Relaxed structures: amorphous SiO2/HfO2 with an oxide layer of 50% Pa and 50% Ti

Each slab has the added oxide between SiO2 below and HfO2 above. Learned potentials melted, quenched and relaxed it. DFT then relaxed only its middle, for up to 12 steps.

A slab (Hf24O114Pa4Si24Ti4), relaxed in r2SCAN:
170
Lattice="10.5 0 0 0 10.5 0 0 0 30" pbc="T T F"
O 1.498 8.148 5.492
O 4.139 8.991 5.622
O 9.318 9.075 5.594
O 3.448 6.298 5.912
O 6.758 9.815 5.861
Si 2.994 7.885 6.095
Si 0.307 8.926 6.283
O 0.81 10.486 6.386
Si 5.265 9.789 6.548
Si 8.231 9.89 6.52
O 5.073 0.924 6.722
O 8.931 0.849 6.911
O 4.364 3.748 6.952
O 0.397 2.699 7.164
Si 3.603 5.219 7.173
Si 0.012 1.104 7.274
Si 4.455 2.186 7.559
O 2.082 4.79 7.603
O 2.825 8.132 7.702
O 10.45 8.149 7.701
O 2.952 1.601 7.758
O 5.263 8.869 7.925
O 8.076 9.159 7.953
Si 1.056 3.74 8.273
O 4.382 6.175 8.28
O 8.307 6.559 8.372
Si 9.045 8.014 8.531
Si 4.171 7.804 8.561
O 0.596 0.721 8.773
O 5.297 2.321 8.958
Si 2.056 1.378 9.091
O 6.665 4.502 9.073
O 10.365 4.466 9.079
O 1.785 2.93 9.494
Si 7.45 5.819 9.528
Si 6.159 3.221 9.968
O 3.889 8.086 10.099
O 9.46 8.361 10.098
O 6.435 6.897 10.162
O 2.846 0.59 10.259
O 7.233 2.167 10.527
Si 10.02 4.86 10.601
O 8.5 5.352 10.652
O 9.118 0.436 10.759
O 6.794 9.314 11.041
Si 9.871 9.571 11.12
O 0.518 6.026 11.16
O 5.316 3.73 11.279
O 0.936 9.815 11.347
Si 6.579 7.794 11.514
Si 2.343 0.02 11.706
O 10.032 3.676 11.72
Si 3.755 7.832 11.679
Pa 7.401 0.619 12.006
O 2.966 6.437 11.951
O 3.201 9.25 12.27
O 5.199 7.661 12.362
Si 1.456 6.165 12.478
O 7.669 7.067 12.45
O 9.288 9.407 12.685
O 2.465 1.256 12.752
Si 5.599 3.501 12.878
O 6.599 2.244 13.096
Si 10.119 4.137 13.273
O 1.086 4.866 13.414
O 6.311 4.869 13.419
O 1.236 7.435 13.432
O 4.223 3.056 13.643
Si 7.504 5.962 13.626
O 8.973 5.214 13.744
O 6.678 9.899 13.665
Si 3.292 1.765 14.098
O 9.983 2.813 14.161
O 1.111 10.066 14.335
Ti 9.857 9.651 14.433
O 4.111 0.453 14.59
Ti 1.831 8.478 14.81
O 7.146 6.888 14.91
O 3.654 8.005 14.857
Hf 5.335 9.477 15.024
O 9.222 0.606 15.322
O 10.324 8.136 15.29
O 2.379 2.288 15.354
Si 9.26 2.231 15.492
O 7.727 2.698 15.636
O 6.204 0.106 16.373
O 1.759 5.453 16.443
O 5.5 5.501 16.649
O 8.471 5.313 16.664
Pa 3.727 6.535 16.683
Ti 7.111 6.52 16.733
O 1.909 8.117 16.732
Ti 6.623 1.779 16.772
O 10.097 2.733 16.794
Pa 10.336 6.369 16.758
O 5.365 8.125 16.818
O 8.648 7.78 17.095
O 5.139 2.686 17.168
Pa 1.76 2.437 17.414
O 1.771 0.511 17.586
O 7.629 1.824 18.34
O 3.67 5.031 18.563
O 10.319 4.957 18.568
O 6.886 7.1 18.64
O 0.201 7.433 18.589
O 3.535 7.505 18.605
Hf 1.831 8.98 18.731
O 3.748 9.93 18.808
O 10.389 9.853 18.841
O 7.096 9.733 18.869
Hf 8.957 3.405 19.034
Hf 5.055 3.59 18.954
O 7.037 4.35 18.966
Hf 5.369 8.616 18.995
Hf 8.785 8.577 18.977
O 3.214 2.379 19.13
O 0.368 2.347 19.204
Hf 7.14 0.793 20.22
O 5.485 1.994 20.183
Hf 3.752 0.796 20.263
Hf 10.429 0.752 20.309
Hf 7.029 5.928 20.289
Hf 0.177 6.103 20.269
Hf 3.453 6.187 20.291
O 8.802 7.192 20.394
O 1.823 7.537 20.38
O 8.761 2.031 20.54
O 5.276 7.282 20.502
O 1.836 10.383 20.585
O 8.901 4.706 20.718
O 5.206 4.765 20.743
O 5.38 10.018 20.744
O 1.814 4.937 20.765
O 8.79 9.983 20.765
O 0.074 0.704 22.402
O 3.559 0.697 22.397
O 7.079 0.699 22.402
O 3.576 5.95 22.4
O 0.076 5.954 22.397
O 7.057 5.952 22.402
O 0.07 3.431 22.6
O 3.568 3.421 22.583
O 7.064 3.426 22.59
O 0.074 8.677 22.589
O 3.572 8.673 22.591
O 7.076 8.677 22.599
Hf 1.822 4.544 22.881
Hf 5.314 4.546 22.885
Hf 8.817 4.542 22.882
Hf 1.823 9.794 22.883
Hf 5.322 9.788 22.881
Hf 8.826 9.795 22.888
Hf 0.07 1.958 23.986
Hf 3.566 1.957 23.978
Hf 7.067 1.96 23.98
Hf 0.074 7.21 23.98
Hf 3.571 7.206 23.984
Hf 7.071 7.206 23.986
O 5.317 0.666 24.344
O 8.819 5.916 24.348
O 1.818 0.666 24.358
O 8.824 0.667 24.36
O 1.824 3.108 24.409
O 5.314 3.106 24.409
O 8.812 3.107 24.408
O 1.824 5.917 24.352
O 5.317 5.914 24.363
O 1.821 8.358 24.41
O 5.321 8.356 24.411
O 8.826 8.356 24.412

A slab (Hf24O114Pa4Si24Ti4), relaxed in r2SCAN:
170
Lattice="10.5 0 0 0 10.5 0 0 0 30" pbc="T T F"
O 9.98 6.447 5.491
O 8.835 9.25 5.512
O 1.002 4.284 5.837
O 8.344 1.584 5.919
Si 9.176 7.733 6.13
O 8.813 4.104 6.233
O 4.013 0.08 6.293
O 3.7 4.014 6.255
Si 10.143 5.045 6.332
O 7.734 7.048 6.322
O 5.351 8.254 6.286
Si 8.335 0.041 6.441
O 2.123 1.965 6.358
O 6.27 3.27 6.503
Si 2.203 3.553 6.663
O 1.362 9.98 6.717
Si 7.845 2.907 6.754
O 6.756 10.362 6.78
Si 2.582 0.539 6.945
O 5.545 5.747 6.873
Si 5.262 9.753 6.909
Si 6.294 7.138 7.003
Si 5.084 4.227 7.071
O 10.095 8.07 7.426
O 9.394 0.018 7.696
Si 0.196 9.522 7.782
O 10.331 5.324 7.934
O 1.98 3.914 8.251
O 7.871 2.614 8.369
O 2.798 0.661 8.545
O 4.989 9.603 8.496
O 4.756 4.007 8.641
O 6.611 7.559 8.55
Si 0.583 4.335 8.981
O 10.26 2.956 9.153
O 0.914 9.46 9.231
Si 5.603 8.433 9.45
Si 8.738 2.906 9.721
Si 2.047 10.47 9.819
O 4.397 7.426 9.93
Si 4.811 4.2 10.22
O 8.309 4.363 10.302
O 0.874 5.163 10.33
O 3.082 9.463 10.528
O 5.929 5.287 10.586
O 3.427 4.781 10.792
O 6.301 9.042 10.79
O 1.465 0.959 10.915
O 8.759 1.89 11.011
O 5.137 2.806 10.978
Si 3.493 8.049 11.11
Si 2.092 5.396 11.343
Si 7.334 5.124 11.358
O 2.278 7.045 11.584
O 7.813 6.584 11.826
O 4.966 0.401 12.043
Si 4.595 1.953 12.249
Si 5.599 9.45 12.213
O 3.012 2.121 12.342
O 4.398 8.339 12.436
Si 9.362 2.212 12.52
O 9.751 3.804 12.526
Si 1.764 1.009 12.621
O 7.047 4.26 12.702
O 1.766 9.801 12.739
O 1.7 4.817 12.793
O 9.653 8.848 12.832
O 0.207 1.472 13.024
O 10.138 6.295 13.22
Si 0.17 4.784 13.388
O 6.596 9.381 13.483
O 8.126 2.051 13.595
O 5.456 2.353 13.609
Pa 8.161 7.701 13.612
Pa 1.016 8.156 13.627
Si 6.894 3.118 13.822
O 2.393 0.998 14.308
O 6.827 6.483 14.639
O 0.347 4.339 14.935
O 2.373 6.458 15.08
O 9.963 7.833 15.152
O 6.854 3.749 15.318
O 1.961 9.049 15.32
O 3.025 3.253 15.732
Ti 1.968 4.703 15.704
Ti 2.769 1.436 15.928
O 4.795 8.652 15.862
O 7.746 8.81 16.001
Pa 6.197 10.212 16.04
Hf 6.555 5.446 16.263
Pa 2.924 7.889 16.666
O 7.613 0.911 16.781
O 1.261 1.002 16.838
O 4.433 0.83 16.852
O 4.681 6.021 16.934
Hf 9.311 8.037 16.993
O 8.16 6.272 17.114
O 1.72 4.913 17.449
O 0.852 7.529 17.393
O 2.955 9.428 18.319
O 9.614 9.783 18.313
O 6.139 9.882 18.387
O 6.456 4.696 18.536
Hf 0.846 0.691 18.706
O 9.689 1.906 18.722
Hf 7.906 0.743 18.768
O 6.072 1.843 18.787
O 9.593 4.807 18.805
O 6.391 7.191 18.848
Ti 4.5 0.607 18.884
O 2.795 1.607 18.87
Hf 0.791 6.006 18.868
O 2.889 6.862 18.854
O 9.489 7.217 18.934
Hf 4.764 5.987 18.958
Ti 7.992 5.885 19.22
O 4.325 4.359 20.017
O 1.189 4.402 20.143
Hf 2.76 8.516 20.142
Hf 6.208 3.275 20.171
Hf 9.732 3.335 20.183
Hf 6.24 8.663 20.19
O 1.01 9.721 20.175
Hf 2.72 3.07 20.264
Hf 9.715 8.684 20.256
O 4.461 9.819 20.307
O 7.964 9.795 20.304
O 7.909 4.528 20.537
O 0.92 1.935 20.632
O 7.943 2.011 20.574
O 0.974 7.232 20.626
O 4.509 1.94 20.705
O 7.947 7.224 20.743
O 4.559 7.265 20.666
O 2.719 3.132 22.317
O 6.224 3.137 22.32
O 9.721 3.134 22.314
O 2.735 8.386 22.325
O 6.23 8.388 22.329
O 9.726 8.383 22.326
O 2.725 0.61 22.515
O 6.226 0.614 22.521
O 9.726 0.609 22.508
O 2.725 5.863 22.512
O 6.225 5.864 22.519
O 9.726 5.862 22.512
Hf 0.975 1.728 22.799
Hf 4.475 1.728 22.805
Hf 7.977 1.729 22.802
Hf 0.976 6.979 22.807
Hf 4.477 6.98 22.811
Hf 7.977 6.982 22.812
Hf 2.722 4.393 23.898
Hf 6.224 4.394 23.903
Hf 9.723 4.392 23.897
Hf 2.727 9.645 23.906
Hf 6.227 9.646 23.91
Hf 9.728 9.646 23.904
O 0.974 0.296 24.33
O 4.474 0.296 24.335
O 7.981 0.297 24.332
O 0.972 3.103 24.267
O 4.473 3.103 24.273
O 7.974 3.104 24.271
O 0.974 5.543 24.328
O 4.471 5.542 24.334
O 7.976 5.543 24.332
O 0.979 8.354 24.276
O 4.478 8.356 24.281
O 7.978 8.355 24.284

A slab (Hf24O114Pa4Si24Ti4), relaxed in r2SCAN:
170
Lattice="10.5 0 0 0 10.5 0 0 0 29" pbc="T T F"
O 6.786 10.088 5.037
O 9.535 0.22 5.242
O 4.285 0.281 5.23
O 1.712 0.873 5.166
O 4.627 8.132 5.297
O 4.343 5.45 5.544
O 7.779 2.079 5.597
O 3.583 2.873 5.589
O 2.183 6.984 5.612
Si 5.308 9.598 5.648
Si 8.001 0.454 5.775
Si 3.167 1.306 5.798
O 9.868 6.897 5.921
Si 0.483 0.132 5.977
Si 3.774 6.914 6.008
O 8.024 4.979 6.188
O 0.832 9.074 6.251
Si 4.42 4.039 6.372
Si 0.841 7.464 6.4
Si 7.532 3.424 6.52
O 5.934 3.531 6.579
Si 8.569 6.41 6.811
O 7.524 7.674 7.053
O 5.565 9.463 7.245
O 7.997 10.326 7.304
O 0.487 0.898 7.424
O 3.092 1.121 7.403
O 3.866 6.94 7.653
Si 7.041 9.083 7.806
O 8.294 2.97 7.872
O 3.903 4.361 7.886
O 1.005 6.893 7.924
O 9.058 6.115 8.321
Si 1.804 0.98 8.369
Si 3.947 5.738 8.759
Si 10.366 6.723 9.079
O 2.116 10.113 9.178
O 1.773 2.231 9.408
O 6.786 8.892 9.394
Si 8.26 2.662 9.473
O 5.358 5.869 9.527
O 6.665 2.362 9.682
O 10.208 8.213 9.719
O 9.077 1.312 9.912
O 2.808 5.643 9.895
O 4.23 3.032 10.159
O 0.166 5.762 10.341
O 4.24 9.075 10.533
O 8.692 3.689 10.647
Si 2.817 9.889 10.625
Si 2.803 2.408 10.652
Si 5.861 8.802 10.737
Si 5.694 2.939 10.804
Si 5.585 5.855 11.132
Si 0.082 8.721 11.226
O 3.015 0.901 11.256
O 6.329 4.396 11.384
O 6.16 7.331 11.43
O 1.67 9.068 11.431
Si 9.32 0.973 11.489
Si 2.824 5.181 11.465
O 9.603 9.915 11.562
O 2.345 3.612 11.656
O 6.389 9.908 11.754
Si 0.29 6.074 11.941
O 4.275 5.582 12.022
O 5.55 1.953 12.052
O 10.185 7.529 12.249
O 10.444 1.83 12.27
O 1.849 6.102 12.321
O 7.97 1.293 12.411
Si 6.415 0.728 12.671
O 10.144 4.92 12.815
Pa 8.404 3.842 12.868
O 7.785 5.713 13.987
O 5.819 0.414 14.112
O 6.96 3.127 14.13
O 2.614 0.7 14.317
Pa 0.739 1.548 14.385
O 10.337 10.124 14.397
O 9.435 2.856 14.592
O 4.436 2.799 15.025
Hf 4.307 0.9 15.402
O 8.14 0.701 15.672
Ti 8.043 6.115 15.688
O 1.603 3.61 15.76
O 3.715 5.439 15.815
O 9.624 5.364 15.917
Pa 7.647 2.609 16.054
O 8.15 8.041 16.111
Hf 9.368 9.756 16.075
Ti 3.453 3.637 16.246
O 5.29 8.094 16.342
O 0.254 1.055 16.409
O 6.937 4.649 16.447
O 2.351 8.055 16.519
Ti 3.789 7.013 16.68
O 5.882 1.151 16.895
O 3.101 1.53 16.931
Pa 0.5 4.649 17.419
O 9.445 3.117 17.543
Hf 6.661 8.188 17.779
O 10.389 9.489 17.842
O 4.468 3.761 17.853
O 10.403 6.673 18.017
O 7.83 9.963 18.028
Hf 1.336 1.122 18.072
O 7.68 6.393 18.114
O 2.485 6.239 18.157
O 7.115 2.774 18.432
O 1.795 3.121 18.382
O 5.13 6.641 18.373
Hf 1.364 8.08 18.378
O 2.38 9.92 18.35
Hf 6.315 4.778 18.529
Ti 6.378 0.822 18.626
O 5.441 9.547 18.838
O 10.186 1.205 19.421
O 10.107 4.613 19.484
O 4.916 1.377 19.621
Hf 8.901 2.88 19.552
Hf 3.562 3.045 19.607
Hf 9.167 9.84 19.635
Hf 9.119 6.504 19.654
Hf 3.752 10.114 19.749
Hf 3.704 6.18 19.776
O 7.776 8.18 20.034
O 10.398 8.189 20.016
O 7.719 1.03 20.126
O 2.468 1.244 20.123
O 5.002 4.599 20.078
O 7.693 4.712 20.104
O 2.808 8.122 20.06
O 2.461 4.679 20.245
O 3.653 2.926 21.799
O 8.904 2.922 21.795
O 3.654 6.425 21.797
O 8.903 6.421 21.795
O 3.653 9.923 21.798
O 8.903 9.92 21.796
O 1.125 2.922 21.994
O 6.376 2.921 21.992
O 1.125 6.423 21.992
O 6.374 6.421 21.991
O 1.125 9.924 21.993
O 6.374 9.922 21.991
Hf 2.237 1.173 22.282
Hf 7.488 1.171 22.277
Hf 2.238 4.675 22.282
Hf 7.489 4.671 22.278
Hf 2.239 8.174 22.28
Hf 7.488 8.172 22.278
Hf 4.903 2.922 23.383
Hf 10.151 2.921 23.381
Hf 4.902 6.421 23.381
Hf 10.15 6.421 23.381
Hf 4.902 9.921 23.382
Hf 10.152 9.92 23.382
O 0.796 1.171 23.805
O 3.604 1.175 23.756
O 6.046 1.171 23.804
O 8.853 1.174 23.753
O 0.795 4.672 23.803
O 3.604 4.678 23.757
O 6.046 4.67 23.803
O 8.854 4.673 23.754
O 0.796 8.172 23.805
O 3.605 8.174 23.756
O 6.047 8.171 23.801
O 8.854 8.172 23.753

A slab (Hf24O114Pa4Si24Ti4), relaxed in r2SCAN:
170
Lattice="10.5 0 0 0 10.5 0 0 0 29" pbc="T T F"
O 10.209 9.089 5.137
O 7.659 10.104 5.127
O 9.969 1.146 5.224
O 5.818 1.536 5.242
O 5.078 9.391 5.202
O 4.571 6.675 5.318
O 2.568 8.235 5.337
O 1.618 2.688 5.487
Si 6.171 0 5.703
O 4.926 4.071 5.689
O 2.42 5.132 5.729
Si 9.177 10.267 5.657
Si 4.148 8.184 5.791
O 7.561 3.459 5.877
Si 1.2 8.951 5.851
O 1.77 10.483 5.863
Si 0.911 1.338 5.993
Si 6.017 2.934 6.081
Si 4.015 5.354 6.106
Si 1.333 4.062 6.322
O 10.188 4.301 6.329
Si 8.727 3.839 6.966
O 0.701 8.116 7.155
O 6.209 0.022 7.333
O 9.097 10.41 7.297
O 4.386 8.223 7.414
O 0.667 1.459 7.593
O 5.759 2.565 7.652
O 4.184 5.686 7.715
O 1.819 3.884 7.843
O 8.077 5.046 7.827
O 8.884 2.545 7.939
Si 9.695 1.157 8.183
Si 5.887 1.155 8.443
Si 4.749 7.035 8.474
O 6.361 6.863 8.684
Si 0.97 7.788 8.69
O 4.385 0.774 8.838
Si 7.388 5.716 9.137
O 2.086 8.786 9.227
O 1.03 6.334 9.336
Si 1.81 3.475 9.443
O 10.037 8.338 9.359
O 9.86 0.479 9.672
O 6.916 1.273 9.654
O 2.245 1.933 9.719
O 4.179 7.53 9.925
Si 3.542 1.085 10.15
O 6.434 4.8 10.105
O 8.621 6.175 10.102
O 0.293 3.537 10.157
O 2.849 4.414 10.312
Si 9.607 9.477 10.422
Si 3.082 8.603 10.495
O 8.066 9.718 10.816
O 8.199 3.193 10.913
O 3.371 10.151 10.854
Ti 7.903 0.993 11.183
O 4.393 1.931 11.197
Pa 10.376 6.48 11.217
Si 9.791 3.114 11.415
Si 7.006 4.2 11.485
O 10.184 8.726 11.775
Si 2.747 4.707 11.923
O 2.426 8.12 11.875
O 9.625 1.604 11.958
O 1.55 5.773 12.101
O 6.584 0.891 12.426
O 5.974 3.395 12.379
O 9.918 4.422 12.37
Si 5.329 1.931 12.505
O 2.234 3.303 12.547
O 7.604 5.231 12.547
O 3.973 5.314 12.796
O 5.702 7.206 13.185
O 4.51 9.671 13.32
O 9.556 6.583 13.392
O 7.916 9.222 13.515
Hf 2.625 9.129 13.642
O 2.007 0.547 13.724
Si 8.781 5.071 13.69
Ti 6.079 8.912 13.686
O 4.468 1.779 13.826
Si 4.528 6.346 13.935
Ti 2.706 2.287 13.955
Ti 9.408 8.386 14.026
O 9.087 3.612 14.485
O 3.388 7.378 14.549
O 0.544 9.079 14.508
O 7.885 5.515 15.071
O 1.156 2.319 15.177
O 3.254 3.583 15.204
O 5.133 5.781 15.353
O 5.898 8.532 15.472
Hf 0.948 0.378 15.65
O 6.402 3.01 15.633
O 8.814 7.882 15.677
O 2.797 9.655 15.805
O 0.263 5.639 15.864
O 9.529 0.651 16.11
Hf 1.351 4.055 16.239
Hf 7.031 6.914 16.301
Pa 8.171 3.568 16.368
Hf 4.798 3.944 16.545
Hf 4.037 8.258 16.553
Hf 10.152 7.034 17.21
O 2.912 4.677 17.317
O 6.524 4.893 17.315
O 2.429 7.536 17.482
O 1.531 0.79 17.588
O 0.187 3.245 17.633
O 8.356 6.432 17.793
O 5.622 7.363 17.798
O 10.463 9.023 17.799
O 7.418 9.356 17.793
Hf 8.884 0.166 17.9
O 7.792 2.033 17.853
O 4.945 2.667 18.099
O 4.202 9.467 18.302
O 0.495 6.006 18.645
Pa 1.95 9.473 18.789
Pa 2.474 5.761 19.159
Hf 6.091 9.149 19.217
Hf 0.923 2.143 19.273
O 4.543 5.438 19.29
Hf 6.448 5.832 19.267
O 9.92 0.899 19.414
Hf 6.366 2.334 19.361
O 6.918 0.454 19.811
O 2.251 0.7 19.939
O 2.016 3.812 19.901
O 7.257 4.051 19.863
O 7.089 7.596 19.962
O 2.38 7.79 19.98
O 0.801 2.311 21.559
O 6.052 2.313 21.564
O 0.806 5.813 21.562
O 6.055 5.811 21.563
O 0.804 9.315 21.562
O 6.055 9.314 21.564
O 3.33 2.313 21.761
O 8.58 2.311 21.759
O 3.333 5.811 21.76
O 8.583 5.812 21.757
O 3.333 9.313 21.76
O 8.581 9.312 21.766
Hf 2.219 0.561 22.045
Hf 7.469 0.562 22.049
Hf 2.219 4.062 22.046
Hf 7.469 4.062 22.046
Hf 2.221 7.562 22.046
Hf 7.47 7.561 22.048
Hf 10.056 2.311 23.147
Hf 4.807 5.81 23.149
Hf 10.056 5.811 23.147
Hf 4.806 9.312 23.149
Hf 4.804 2.312 23.151
Hf 10.059 9.311 23.15
O 0.854 0.563 23.519
O 6.103 0.563 23.521
O 0.852 4.061 23.517
O 6.102 4.061 23.52
O 0.853 7.563 23.518
O 6.103 7.56 23.52
O 3.661 0.562 23.572
O 8.913 0.564 23.575
O 3.66 4.062 23.575
O 8.911 4.062 23.57
O 3.663 7.562 23.572
O 8.912 7.559 23.574

A slab (Hf24O114Pa4Si24Ti4), relaxed in r2SCAN:
170
Lattice="10.5 0 0 0 10.5 0 0 0 30" pbc="T T F"
O 7.376 3.233 5.319
O 6.539 0.26 5.728
Si 7.037 1.801 6.104
O 9.09 5.178 6.22
O 6.461 5.6 6.274
Si 7.638 4.477 6.36
O 8.537 1.467 6.632
O 4.227 7.091 6.733
O 10.352 9.984 6.689
O 5.668 2.308 6.844
O 6.605 8.215 6.792
O 0.634 2.072 6.913
O 10.481 7.232 6.948
Si 6.073 9.755 6.944
Si 5.798 6.813 7.103
O 4.453 9.65 7.081
Si 9.944 0.983 7.219
O 2.06 8.692 7.214
O 3.15 3.108 7.309
O 0.946 4.693 7.321
Si 10.15 5.696 7.345
Si 0.469 8.68 7.465
Si 3.575 8.362 7.551
Si 1.544 3.213 7.65
O 7.687 3.846 7.858
Si 4.573 2.698 7.97
O 6.627 10.364 8.36
O 5.784 6.479 8.71
O 9.738 0.863 8.819
O 9.519 5.755 8.838
O 4.537 1.378 8.926
O 5.279 3.87 8.885
O 0.088 8.867 9.047
O 3.736 7.984 9.14
O 1.504 2.949 9.238
Si 6.876 3.673 9.243
Si 5.978 0.838 9.492
O 6.97 2.124 9.749
Si 4.745 6.94 9.848
Si 10.493 10.286 9.8
O 1.491 0.391 9.987
O 7.532 4.757 10.272
Si 8.849 5.74 10.32
Si 1.602 1.94 10.511
O 3.889 5.712 10.453
O 5.719 0.108 10.887
O 8.587 7.283 10.858
O 5.525 7.618 11.084
O 3.016 2.293 11.193
O 9.748 9.805 11.177
O 9.892 5.105 11.397
O 0.532 1.935 11.722
O 0.546 7.439 11.672
Si 9.612 8.251 11.719
Si 3.493 5.42 11.99
O 1.914 5.135 12.061
Si 0.514 5.903 12.264
Si 5.315 0.12 12.443
O 4.29 4.115 12.542
Si 3.598 2.653 12.641
Si 4.993 7.831 12.602
O 4.396 9.324 12.734
O 3.859 6.713 12.901
O 4.586 1.446 12.993
O 6.67 0.013 13.31
O 9.287 8.425 13.306
O 9.688 3.116 13.566
O 7.492 5.362 13.619
O 6.226 7.679 13.614
Pa 0.228 1.409 13.807
O 2.487 2.771 13.843
O 0.188 6.033 13.845
O 6.85 2.544 13.992
O 1.777 0.19 14.215
Ti 8.143 3.779 14.271
Si 7.089 1.027 14.485
Si 6.781 6.484 14.529
O 8.658 0.781 14.824
Pa 10.056 7.61 15.175
O 5.631 5.94 15.491
O 7.939 7.016 15.556
Ti 2.514 2.922 15.72
O 0.822 2.444 15.842
O 10.476 9.991 15.849
O 6.406 0.677 15.921
O 8.507 3.715 15.984
O 1.475 7.845 16.116
O 3.889 9.123 16.229
O 2.812 4.611 16.406
Pa 2.019 10.053 16.385
O 3.354 1.47 16.459
O 5.294 3.341 16.733
O 10.136 6.055 16.666
Hf 4.751 5.189 17.069
Pa 8.439 10.424 17.14
O 6.771 8.712 17.242
O 9.282 8.456 17.314
Hf 1.6 6.124 17.367
Hf 5.285 1.548 17.459
O 3.563 6.823 17.489
Ti 4.88 8.412 17.593
Hf 9.573 3.569 17.676
Hf 7.933 7.01 17.731
O 9.627 1.495 17.816
O 7.164 1.473 18.292
O 0.842 4.255 18.285
O 8.161 5.018 18.309
O 5.889 6.659 18.26
O 5.003 10.149 18.283
O 1.633 0.235 18.385
O 4.569 4.673 19.107
O 1.41 6.543 19.211
O 8.343 9.948 19.404
O 4.615 1.755 19.464
O 3.945 8.361 19.467
O 9.195 3.197 19.712
O 8.318 7.235 19.765
Hf 1.364 1.172 20.105
Hf 8.089 1.506 20.114
Hf 4.727 6.615 20.063
O 2.207 2.974 20.278
Hf 1.274 4.866 20.275
Hf 8.107 4.85 20.34
Hf 4.716 10.113 20.272
O 6.74 3.139 20.54
Hf 4.727 3.383 20.549
O 6.083 8.365 20.608
Ti 7.816 8.732 20.66
O 2.921 0.292 20.944
O 9.998 0.868 20.877
O 6.516 0.409 20.971
O 9.952 5.449 20.953
O 3.117 5.615 20.959
O 6.314 5.682 20.956
O 1.194 4.328 22.556
O 4.688 4.328 22.555
O 8.191 4.333 22.55
O 1.188 9.579 22.553
O 4.697 9.58 22.551
O 8.187 9.581 22.553
O 4.693 1.604 22.747
O 8.191 1.609 22.738
O 1.193 6.853 22.748
O 4.691 6.856 22.744
O 8.19 6.856 22.746
O 1.19 1.604 22.753
Hf 2.94 0.491 23.036
Hf 6.443 0.488 23.035
Hf 9.938 0.491 23.037
Hf 2.942 5.739 23.041
Hf 6.44 5.74 23.036
Hf 9.941 5.742 23.036
Hf 1.191 3.077 24.14
Hf 4.693 3.073 24.138
Hf 8.191 3.075 24.132
Hf 1.191 8.325 24.136
Hf 4.692 8.325 24.136
Hf 8.19 8.325 24.137
O 2.94 4.367 24.514
O 6.439 4.366 24.506
O 9.939 4.369 24.507
O 2.941 9.618 24.505
O 6.44 9.617 24.511
O 9.936 9.618 24.508
O 2.943 1.926 24.564
O 6.445 1.924 24.561
O 9.936 1.927 24.563
O 2.943 7.177 24.564
O 6.439 7.175 24.563
O 9.941 7.177 24.562
